Relaxed structures from a DFT study of interstitial C near the interface of SiO2 on 4H-SiC(1-100)

They can include metastable forms and reference structures, such as a clean host or a free molecule. Learned potentials proposed many of the starting structures, and made any amorphous part.

A periodic cell (C81H4O69Si112, charge -2), relaxed in r2SCAN:
266
Lattice="12.3112 0 0 0 10.0772 0 -0.1149 0.7693 25.09" pbc="T T T"
Si 7.628 5.169 0.19
Si 4.538 5.281 0.177
C 7.764 7.073 0.201
C 1.5 7.189 0.233
C 4.612 7.195 0.154
H 3.052 10.032 0.172
Si 10.753 5.155 0.335
Si 1.487 5.297 0.308
C 10.747 7.043 0.358
C 6.082 4.577 1.045
Si 6.106 2.688 1.128
Si 12.287 2.653 1.103
Si 3.04 2.779 1.111
C 9.162 4.545 1.107
C 12.301 4.544 1.147
Si 3.064 7.768 1.141
Si 6.168 7.777 1.066
Si 9.199 2.697 1.188
C 3.042 4.678 1.172
Si 9.22 7.764 1.193
Si 12.284 7.769 1.176
C 3.053 9.634 1.195
C 12.239 9.644 1.17
C 6.174 9.658 1.156
C 9.202 9.656 1.161
Si 1.503 0.2 2.035
Si 4.599 0.212 2.038
C 1.505 2.091 1.95
C 4.564 2.106 1.988
C 7.664 2.087 2.015
C 10.752 2.086 2.039
Si 7.677 0.193 2.088
Si 10.731 0.191 2.085
Si 3.052 5.247 2.95
Si 6.113 5.213 2.886
Si 9.186 5.216 2.909
Si 12.28 5.214 2.932
C 3.06 7.138 2.916
C 6.151 7.117 2.854
C 9.214 7.111 2.935
C 12.286 7.11 2.925
Si 1.468 2.717 3.725
Si 4.587 2.694 3.823
Si 7.694 2.703 3.787
Si 10.748 2.704 3.815
C 1.498 4.608 3.814
C 4.589 4.593 3.804
C 7.659 4.594 3.786
C 10.732 4.595 3.799
Si 7.669 7.736 3.815
Si 10.751 7.739 3.829
Si 1.515 7.758 3.82
Si 4.605 7.761 3.802
C 1.506 9.637 3.809
C 7.681 9.619 3.833
C 10.744 9.624 3.838
C 4.6 9.65 3.812
C 2.95 2.092 4.538
C 6.203 2.079 4.614
Si -0.021 0.187 4.713
Si 3.058 0.213 4.729
Si 6.134 0.208 4.72
Si 9.21 0.182 4.731
C 9.229 2.08 4.693
C 12.278 2.087 4.686
Si 1.491 5.243 5.603
Si 4.588 5.199 5.595
Si 7.65 5.205 5.592
Si 10.736 5.229 5.59
C 1.501 7.123 5.592
C 4.596 7.11 5.577
C 7.671 7.099 5.585
C 10.748 7.118 5.599
Si 2.906 2.74 6.302
Si 6.126 2.661 6.462
Si 9.252 2.702 6.481
Si 12.274 2.706 6.478
C 3.019 4.616 6.487
C 6.113 4.571 6.477
C 9.214 4.595 6.476
C 12.263 4.599 6.488
Si 3.053 7.738 6.489
Si 6.137 7.741 6.477
Si 9.205 7.743 6.485
Si -0.029 7.751 6.493
C -0.029 9.635 6.493
C 3.035 9.597 6.498
C 6.17 9.601 6.465
C 9.223 9.625 6.5
C 4.408 1.94 6.563
Si 4.651 0.238 7.325
C 7.771 2.079 7.331
C 1.477 2.084 7.351
C 10.777 2.088 7.395
Si 1.524 10.26 7.368
Si 7.671 10.283 7.369
Si 10.755 10.268 7.389
C 5.161 1.943 7.861
Si 6.119 5.198 8.246
Si 3.057 5.206 8.293
Si 9.203 5.223 8.263
Si 12.268 5.225 8.277
C -0.034 7.121 8.286
C 3.063 7.099 8.28
C 6.141 7.103 8.256
C 9.209 7.121 8.27
Si 1.512 2.695 9.122
Si 7.659 2.689 9.117
C 7.658 4.586 9.116
C 4.587 9.582 9.148
Si 10.762 2.709 9.186
C 1.491 4.585 9.16
C 4.61 4.618 9.234
C 10.733 4.606 9.21
Si 1.523 7.746 9.151
Si 4.619 7.728 9.161
Si 7.666 7.755 9.153
Si 10.731 7.752 9.178
C 1.503 9.635 9.165
C 7.675 9.642 9.156
C 10.757 9.641 9.18
Si 4.68 2.739 9.306
C 3.052 2.05 9.965
C 9.214 2.085 10.039
Si 3.077 10.222 10.011
Si 6.114 10.284 10.004
Si 9.211 10.281 10.05
C 0 2.1 10.115
Si -0.018 10.274 10.082
C 6.202 2.078 10.153
Si 1.493 5.235 10.923
Si 7.649 5.228 10.863
C 1.524 7.128 10.942
Si 4.658 5.236 11.032
Si 10.723 5.258 11.012
C 4.67 7.115 10.972
C 7.683 7.134 10.952
C 10.716 7.153 10.997
Si 3.031 2.697 11.652
Si 6.116 2.68 11.841
Si 9.217 2.686 11.81
C 3.033 4.588 11.783
C 9.135 4.565 11.79
Si 3.114 7.704 11.795
Si -0.026 7.766 11.81
C 3.073 9.573 11.821
C 6.147 9.677 11.799
Si -0.007 2.753 11.928
C 6.226 4.56 11.933
C -0.042 4.651 11.934
Si 6.179 7.809 11.852
Si 9.178 7.82 11.879
C -0.016 9.628 11.892
C 9.222 9.698 11.855
C 1.608 2.054 12.688
C 4.516 2.092 12.653
C 7.644 2.129 12.742
C 10.748 2.089 12.729
Si 1.569 10.228 12.696
Si 4.596 10.272 12.678
Si 7.656 10.336 12.71
Si 10.766 10.294 12.79
O 8.74 4.962 13.171
O 3.26 6.931 13.263
O 12.238 7.108 13.322
Si 2.977 5.337 13.476
O 6.396 7.482 13.49
O 8.992 7.565 13.524
Si 7.205 4.466 13.571
Si 0.077 5.508 13.61
H 10.683 2.477 13.755
O 2.098 2.518 14.006
O 7.404 2.869 14.003
H 4.619 9.808 14.085
Si 3.743 2.775 14.162
O 1.547 5.249 14.225
O 1.702 9.733 14.243
O 7.627 9.71 14.229
Si 7.67 8.081 14.347
O 3.985 4.406 14.374
O 10.827 9.835 14.377
O 11.37 5.095 14.803
O 6.699 5.147 14.923
O 4.178 2.079 15.535
Si 1.753 9.014 15.675
O 2.793 7.762 15.758
Si 11.189 9.417 15.896
O 7.666 7.793 15.95
O 0.235 8.523 15.991
Si 11.311 4.69 16.36
Si 6.106 5.18 16.415
O 11.003 3.102 16.465
O 5.073 6.432 16.475
O 9.963 8.682 16.622
O 11.515 0.621 16.817
Si 3.985 7.549 16.843
O 2.268 10.11 16.774
Si 4.18 2.859 16.946
O 5.471 3.803 16.986
O 2.943 3.891 17.114
O 0.418 4.946 17.148
O 10.086 5.454 17.073
O 4.617 9.051 17.123
Si 8.513 8.351 17.248
O 7.374 5.295 17.371
Si 11.691 2.044 17.475
O 0.93 2.441 17.714
Si 3.572 10.171 17.744
Si 1.512 3.95 17.839
O 4.146 1.598 17.977
Si 8.792 5.546 18.041
O 7.774 9.639 17.965
O 3.245 7.117 18.226
O 8.699 7.158 18.371
O 11.035 2.159 18.942
O 8.925 4.369 19.172
O 3.168 9.605 19.214
O 1.787 4.355 19.377
Si 8.021 10.207 19.499
Si 3.328 8.024 19.569
O 9.599 9.808 19.611
O 7.892 1.793 19.781
O 4.817 7.789 20.141
Si 8.566 3.251 20.328
O 11.697 8.163 20.34
Si 11.284 2.164 20.544
O 2.083 7.595 20.478
O 7.017 9.32 20.472
Si 10.674 9.378 20.74
Si 1.201 4.352 20.883
O 0.202 3.087 21.026
O 11.546 10.719 21.04
O 9.904 2.783 21.117
O 0.37 5.743 21.068
Si 0.606 7.349 21.081
Si 6.109 8.07 21.071
O 6.927 6.673 21.221
O 7.776 4.182 21.432
O 2.446 4.165 21.93
O 9.664 8.976 21.923
Si 7.796 5.654 22.16
O 9.237 6.434 22.321
O 5.488 8.336 22.527
O 0.617 7.912 22.576
Si 9.37 7.896 23.061
O 2.942 8.962 23.101
Si 2.756 4.524 23.487
Si 4.477 8.928 23.625
O 4.105 5.438 23.738
O 7.311 5.479 23.703
Si 1.415 8.798 23.653
O 0.775 10.31 23.665
O 4.973 10.492 23.726
O 7.648 0.898 23.847
O 10.492 0.847 23.86
O 1.467 5.437 23.887
O 7.991 8.236 23.886
H 10.692 5.514 24.011
O 10.65 8.131 24.025
Si 11.978 1.036 24.545
O 2.873 3.269 24.539
Si 6.175 1.118 24.558
Si 9.076 1.203 24.587
O 5.965 2.729 24.724
O 12.187 2.662 24.702
O 9.112 2.829 24.767

A periodic cell (C81H4O69Si112, charge -2), relaxed in r2SCAN:
266
Lattice="12.3112 0 0 0 10.0772 0 -0.1149 0.7693 25.09" pbc="T T T"
C 4.597 7.207 0.144
Si 7.61 5.177 0.187
Si 4.521 5.291 0.17
C 7.748 7.083 0.192
C 1.48 7.199 0.223
H 3.035 10.049 0.164
Si 10.724 5.156 0.331
Si 1.467 5.307 0.299
C 10.727 7.05 0.35
C 6.063 4.59 1.046
Si 6.086 2.705 1.141
Si 12.28 2.665 1.145
Si 3.019 2.797 1.119
C 12.277 4.549 1.135
C 9.136 4.554 1.12
Si 3.048 7.779 1.128
Si 6.152 7.786 1.058
Si 9.169 2.709 1.227
C 3.024 4.692 1.167
Si 9.2 7.771 1.19
Si 12.262 7.776 1.164
C 3.036 9.647 1.186
C 6.158 9.669 1.155
C 9.18 9.667 1.173
C 12.22 9.654 1.176
Si 1.488 0.213 2.03
Si 4.584 0.219 2.028
C 1.514 2.103 2.009
C 4.541 2.119 2
Si 7.653 0.202 2.098
Si 10.712 0.2 2.094
C 7.621 2.099 2.069
C 10.731 2.095 2.062
C 6.136 7.131 2.847
Si 6.092 5.232 2.888
Si 9.157 5.225 2.917
Si 12.251 5.217 2.913
Si 3.032 5.266 2.942
C 9.189 7.122 2.932
C 12.258 7.119 2.906
C 3.042 7.155 2.904
Si 1.5 2.727 3.804
Si 4.562 2.736 3.808
Si 7.633 2.718 3.843
Si 10.727 2.717 3.835
C 1.47 4.611 3.774
C 4.57 4.625 3.81
C 7.626 4.606 3.804
C 10.707 4.605 3.796
Si 7.65 7.745 3.819
Si 10.729 7.746 3.828
Si 1.485 7.768 3.791
Si 4.592 7.764 3.797
C 7.656 9.636 3.846
C 10.723 9.636 3.844
C 1.487 9.658 3.798
C 4.587 9.655 3.798
Si 3.04 0.223 4.686
Si 6.111 0.199 4.727
Si 9.191 0.192 4.744
Si 12.271 0.2 4.719
C 3.032 2.108 4.683
C 6.097 2.091 4.699
C 9.188 2.091 4.718
C 12.27 2.098 4.698
Si 1.448 5.242 5.538
C 1.467 7.141 5.538
Si 4.556 5.248 5.632
Si 7.63 5.229 5.612
Si 10.707 5.238 5.589
C 4.579 7.147 5.582
C 7.655 7.124 5.58
C 10.725 7.128 5.59
C 2.95 4.596 6.382
Si 3.001 7.819 6.419
C 3.036 9.69 6.441
Si 3.028 2.723 6.48
Si 6.109 2.715 6.494
Si 9.193 2.716 6.508
Si 12.265 2.726 6.484
C 6.101 4.585 6.488
C 9.191 4.604 6.481
C 12.236 4.615 6.47
Si 9.192 7.746 6.498
Si 6.133 7.75 6.513
Si 12.263 7.752 6.487
C 6.125 9.642 6.488
C 9.205 9.638 6.506
C 12.272 9.643 6.487
C 1.482 2.094 7.35
C 4.577 2.092 7.358
C 7.659 2.081 7.373
C 10.745 2.097 7.396
Si 4.58 10.243 7.399
Si 1.502 10.282 7.373
Si 7.662 10.263 7.397
Si 10.745 10.274 7.401
Si 2.775 5.386 8.074
C 2.862 7.272 8.124
C 6.25 7.133 8.245
Si 6.121 5.227 8.287
Si 9.228 5.228 8.282
Si 12.224 5.233 8.275
C 9.231 7.12 8.268
C 12.237 7.128 8.27
C 4.296 5.446 8.83
Si 1.506 2.705 9.123
C 1.43 4.586 9.117
C 7.739 4.59 9.126
Si 4.564 7.327 9.108
Si 1.462 7.805 9.12
C 4.599 9.541 9.132
Si 4.675 2.631 9.167
Si 7.679 2.708 9.157
Si 10.763 2.72 9.197
C 10.738 4.603 9.21
Si 7.705 7.748 9.166
Si 10.73 7.752 9.178
C 7.711 9.62 9.165
C 10.764 9.644 9.179
C 1.482 9.67 9.159
C 5.01 4.362 9.523
C 3.059 2.024 9.919
C 6.185 1.973 10.031
C 9.227 2.07 10.038
Si 3.091 10.19 9.995
Si 6.132 10.181 10.015
C -0.002 2.109 10.112
Si -0.016 10.292 10.085
Si 9.229 10.271 10.059
Si 1.542 5.243 10.877
Si 7.692 5.206 10.89
C 1.553 7.131 10.895
Si 10.757 5.245 11.015
C 4.73 7.047 11.033
C 7.723 7.116 10.964
C 10.747 7.14 10.99
Si 4.78 5.152 11.15
Si 3.072 2.689 11.604
Si 6.132 2.652 11.764
Si 9.25 2.667 11.807
C 9.187 4.543 11.815
C 3.057 4.571 11.764
Si 3.156 7.666 11.77
Si 0.013 7.751 11.791
C 3.102 9.542 11.798
C 6.173 9.632 11.807
Si 0.022 2.753 11.924
C 0 4.647 11.918
Si 6.209 7.766 11.872
Si 9.215 7.794 11.881
C 0.007 9.616 11.879
C 9.256 9.671 11.852
C 6.333 4.51 12.035
C 1.645 2.033 12.647
C 4.549 2.07 12.609
C 7.669 2.074 12.689
C 10.78 2.073 12.725
Si 1.6 10.209 12.669
Si 4.617 10.25 12.657
Si 7.687 10.293 12.695
Si 10.796 10.279 12.786
O 8.848 4.875 13.229
O 3.217 6.913 13.257
O -0.024 7.097 13.306
Si 2.977 5.312 13.459
O 6.443 7.443 13.514
O 9.039 7.534 13.528
Si 7.307 4.378 13.62
Si 0.105 5.495 13.598
H 10.701 2.461 13.749
O 2.145 2.491 13.963
O 7.45 2.762 13.98
Si 3.786 2.764 14.12
H 4.628 9.806 14.071
O 1.56 5.201 14.235
O 1.72 9.714 14.218
O 7.668 9.681 14.22
O 4.012 4.396 14.346
Si 7.716 8.052 14.351
O 10.851 9.821 14.374
O 11.388 5.103 14.795
O 6.809 5.055 14.984
O 4.213 2.08 15.505
Si 1.774 8.998 15.647
O 2.809 7.744 15.746
Si 11.216 9.41 15.89
O 7.71 7.771 15.957
O 0.258 8.511 15.982
Si 11.313 4.685 16.344
O 11.019 3.093 16.449
Si 6.132 5.16 16.433
O 5.094 6.413 16.432
O 9.993 8.686 16.632
O 2.289 10.102 16.739
O 11.545 0.615 16.811
Si 4.01 7.529 16.818
Si 4.188 2.85 16.92
O 5.477 3.793 17.005
O 10.067 5.429 17.048
O 2.943 3.875 17.091
O 4.637 9.032 17.105
O 0.412 4.941 17.153
Si 8.545 8.345 17.251
Si 11.702 2.04 17.466
O 7.343 5.32 17.458
O 0.936 2.438 17.727
Si 3.588 10.157 17.712
Si 1.52 3.948 17.828
O 4.156 1.584 17.949
Si 8.802 5.546 18.05
O 7.786 9.629 17.962
O 3.278 7.093 18.209
O 8.746 7.16 18.383
O 11.03 2.152 18.93
O 8.954 4.369 19.181
O 3.173 9.592 19.181
O 1.804 4.36 19.367
Si 3.336 8.014 19.541
Si 8.025 10.208 19.491
O 9.603 9.815 19.609
O 7.895 1.794 19.777
O 4.817 7.79 20.139
Si 8.575 3.25 20.325
O 11.695 8.163 20.329
Si 11.287 2.162 20.53
O 2.086 7.594 20.453
O 7.02 9.322 20.469
Si 10.678 9.381 20.732
Si 1.205 4.353 20.866
O 0.203 3.09 21.008
O 11.556 10.719 21.035
O 9.909 2.772 21.118
O 0.378 5.744 21.06
Si 0.61 7.351 21.061
Si 6.106 8.077 21.065
O 6.917 6.676 21.229
O 7.782 4.182 21.432
O 2.439 4.16 21.931
O 9.668 8.986 21.92
Si 7.792 5.655 22.156
O 9.229 6.442 22.317
O 5.48 8.356 22.521
O 0.617 7.922 22.557
Si 9.36 7.905 23.051
O 2.928 8.985 23.1
Si 2.74 4.526 23.484
Si 1.399 8.811 23.641
Si 4.465 8.943 23.614
O 4.092 5.436 23.738
O 7.306 5.481 23.702
O 0.752 10.322 23.669
O 4.959 10.509 23.728
O 7.633 0.911 23.851
O 10.475 0.883 23.876
O 1.453 5.444 23.881
O 7.982 8.247 23.88
H 10.643 5.515 24.008
O 10.638 8.139 24.02
Si 6.16 1.13 24.56
Si 11.965 1.052 24.557
Si 9.055 1.219 24.602
O 2.851 3.276 24.551
O -0.113 2.672 24.746
O 5.95 2.741 24.743
O 9.063 2.841 24.809

A periodic cell (C81H4O69Si112, charge -2), relaxed in r2SCAN:
266
Lattice="12.3112 0 0 0 10.0772 0 -0.1149 0.7693 25.09" pbc="T T T"
Si 7.606 5.163 0.181
Si 4.513 5.278 0.177
C 7.745 7.069 0.194
C 1.472 7.181 0.232
C 4.589 7.192 0.151
H 3.02 10.028 0.169
Si 1.461 5.29 0.313
Si 10.724 5.141 0.353
C 10.725 7.034 0.373
C 6.058 4.576 1.046
Si 6.077 2.691 1.139
Si 3.01 2.78 1.126
C 9.127 4.539 1.126
Si 3.038 7.762 1.133
Si 6.146 7.772 1.055
Si 12.274 2.648 1.153
Si 9.16 2.695 1.224
C 12.278 4.534 1.164
C 3.017 4.676 1.179
Si 9.192 7.757 1.197
Si 12.262 7.758 1.187
C 3.025 9.63 1.193
C 12.213 9.636 1.186
C 6.148 9.655 1.156
C 9.169 9.652 1.173
Si 1.48 0.193 2.041
Si 4.573 0.202 2.028
C 1.507 2.085 2.019
C 4.533 2.101 2.001
Si 7.643 0.189 2.094
Si 10.7 0.185 2.093
C 7.611 2.086 2.066
C 10.719 2.08 2.06
C 6.127 7.116 2.848
Si 6.086 5.216 2.882
Si 9.146 5.211 2.921
Si 12.254 5.199 2.944
C 3.033 7.137 2.913
C 9.178 7.108 2.941
C 12.262 7.101 2.938
Si 3.024 5.248 2.95
Si 1.49 2.705 3.812
Si 4.549 2.708 3.806
Si 7.622 2.706 3.837
Si 10.712 2.703 3.83
C 1.482 4.594 3.819
C 4.564 4.6 3.804
C 7.611 4.594 3.81
C 10.692 4.59 3.802
Si 1.492 7.746 3.827
Si 7.636 7.734 3.821
Si 10.719 7.732 3.834
Si 4.582 7.751 3.792
C 1.478 9.634 3.811
C 4.574 9.639 3.8
C 7.643 9.623 3.843
C 10.708 9.621 3.842
Si 3.026 0.183 4.703
Si 6.099 0.186 4.722
Si 9.177 0.183 4.737
Si 12.255 0.185 4.715
C 3.018 2.078 4.688
C 6.088 2.082 4.695
C 9.172 2.081 4.711
C 12.253 2.081 4.687
Si 1.47 5.222 5.599
Si 4.556 5.223 5.6
Si 7.609 5.222 5.618
Si 10.691 5.226 5.59
C 1.486 7.118 5.597
C 4.575 7.121 5.571
C 7.635 7.114 5.591
C 10.71 7.117 5.593
Si 3.022 2.698 6.478
Si 6.079 2.7 6.488
Si 9.172 2.709 6.499
Si 12.246 2.708 6.469
C 3.008 4.592 6.457
C 6.07 4.591 6.512
C 9.161 4.598 6.487
C 12.222 4.595 6.453
Si 3.037 7.74 6.494
Si 6.105 7.737 6.5
Si 9.175 7.745 6.495
Si 12.248 7.744 6.489
C 3.021 9.624 6.469
C 6.109 9.624 6.482
C 9.182 9.635 6.497
C 12.25 9.632 6.476
C 4.556 2.049 7.325
C 1.461 2.079 7.329
C 7.631 2.09 7.361
C 10.721 2.09 7.376
Si 1.478 10.264 7.365
Si 4.564 10.252 7.366
Si 7.641 10.272 7.385
Si 10.724 10.27 7.39
Si 2.982 5.221 8.249
Si 12.212 5.229 8.238
C 12.235 7.119 8.25
Si 6.037 5.216 8.332
Si 9.16 5.236 8.284
C 3.044 7.119 8.268
C 6.124 7.111 8.267
C 9.183 7.129 8.262
Si 1.457 2.699 9.114
Si 4.531 2.701 9.128
C 4.443 4.543 9.143
C 1.415 4.593 9.071
Si 1.48 7.74 9.123
C 1.465 9.616 9.122
C 4.584 9.609 9.127
C 7.656 9.647 9.148
Si 7.625 2.724 9.15
Si 10.727 2.72 9.176
C 7.619 4.614 9.165
C 10.698 4.612 9.182
Si 4.617 7.71 9.203
Si 7.656 7.762 9.166
Si 10.712 7.754 9.174
C 10.733 9.641 9.159
C 2.985 1.986 9.863
C 6.088 2.113 9.984
C 9.177 2.083 10.001
Si 3.024 10.22 9.981
Si 6.109 10.313 10.011
Si 9.2 10.283 10.043
C -0.046 2.098 10.082
Si -0.04 10.272 10.069
C 4.236 4.354 10.688
Si 1.421 5.228 10.849
Si 7.725 5.274 10.934
C 1.5 7.135 10.867
Si 10.759 5.263 10.999
C 4.714 7.213 11.022
C 7.702 7.182 10.95
C 10.718 7.157 10.972
Si 3.03 2.69 11.55
C 2.873 4.483 11.549
Si 5.976 2.846 11.736
Si 9.213 2.693 11.77
C 9.24 4.57 11.783
Si -0.016 7.759 11.785
Si 3.072 7.757 11.765
Si 6.205 7.919 11.845
C 3.053 9.612 11.756
C 9.228 9.71 11.835
C 6.156 9.756 11.779
Si -0.004 2.759 11.906
C -0.047 4.653 11.897
Si 4.953 5.502 11.867
Si 9.198 7.84 11.867
C -0.029 9.62 11.86
C 6.531 4.618 12.133
C 1.578 2.011 12.631
C 4.477 2.108 12.617
C 7.607 2.154 12.628
Si 4.572 10.319 12.641
C 10.736 2.092 12.692
Si 1.554 10.225 12.667
Si 7.663 10.388 12.675
Si 10.773 10.307 12.77
O 9.036 4.852 13.232
O 2.983 7.114 13.244
Si 3.214 5.414 13.313
O -0.056 7.097 13.284
O 6.401 7.567 13.479
O 8.989 7.564 13.505
Si 0.206 5.502 13.571
H 10.665 2.496 13.71
Si 7.491 4.4 13.662
O 2.042 2.461 13.951
O 7.515 2.782 13.969
O 1.697 5.215 14.044
H 4.596 9.784 14.021
Si 3.666 2.759 14.124
O 1.719 9.69 14.199
O 7.663 9.759 14.196
Si 7.688 8.13 14.332
O 3.94 4.333 14.412
O 10.847 9.837 14.354
O 11.532 5.1 14.809
O 6.952 5.118 14.991
O 4.105 2.007 15.486
Si 1.785 8.963 15.624
O 2.803 7.699 15.765
O 7.689 7.829 15.933
Si 11.229 9.414 15.867
O 0.257 8.498 15.957
Si 11.38 4.685 16.345
Si 6.171 5.129 16.398
O 5.11 6.365 16.406
O 11.069 3.095 16.451
O 9.993 8.706 16.608
O 2.308 10.064 16.72
O 11.575 0.61 16.794
Si 4.024 7.48 16.806
Si 4.214 2.807 16.874
O 5.537 3.718 16.875
O 10.093 5.414 17.015
O 4.659 8.983 17.081
O 3.015 3.865 17.155
O 0.459 4.932 17.193
Si 8.549 8.357 17.23
Si 11.749 2.031 17.455
O 7.342 5.295 17.479
O 0.984 2.422 17.725
Si 3.62 10.126 17.674
Si 1.573 3.931 17.846
O 4.215 1.543 17.917
Si 8.823 5.535 18.017
O 7.795 9.631 17.967
O 3.324 7.047 18.218
O 8.761 7.153 18.338
O 11.074 2.131 18.923
O 8.99 4.369 19.167
O 3.2 9.568 19.151
O 1.833 4.335 19.392
Si 3.355 7.997 19.528
Si 8.032 10.209 19.491
O 9.608 9.809 19.623
O 7.908 1.797 19.77
O 4.824 7.783 20.163
Si 8.597 3.252 20.306
O 11.703 8.151 20.328
O 2.095 7.592 20.442
Si 11.306 2.148 20.523
O 7.028 9.327 20.479
Si 10.69 9.371 20.735
Si 1.214 4.337 20.874
O 0.213 3.076 21.025
O 11.567 10.707 21.044
O 9.925 2.763 21.103
O 0.392 5.733 21.064
Si 0.624 7.34 21.051
Si 6.118 8.079 21.073
O 6.943 6.684 21.239
O 7.805 4.184 21.419
O 2.441 4.143 21.948
O 9.692 8.97 21.934
Si 7.808 5.648 22.153
O 9.248 6.426 22.341
O 5.496 8.348 22.538
O 0.621 7.903 22.554
Si 9.379 7.892 23.063
O 2.924 8.964 23.109
Si 2.733 4.509 23.496
Si 1.392 8.79 23.643
Si 4.461 8.927 23.615
O 7.309 5.466 23.699
O 0.749 10.302 23.679
O 4.943 10.498 23.734
O 4.082 5.422 23.751
O 7.622 0.897 23.853
O 10.47 0.868 23.884
O 1.443 5.421 23.899
O 7.998 8.24 23.89
H 10.659 5.497 24.031
O 10.652 8.125 24.044
Si 11.96 1.033 24.563
Si 6.149 1.117 24.558
Si 9.046 1.203 24.6
O 2.846 3.259 24.563
O 5.939 2.727 24.742
O 12.195 2.653 24.756
O 9.052 2.826 24.807
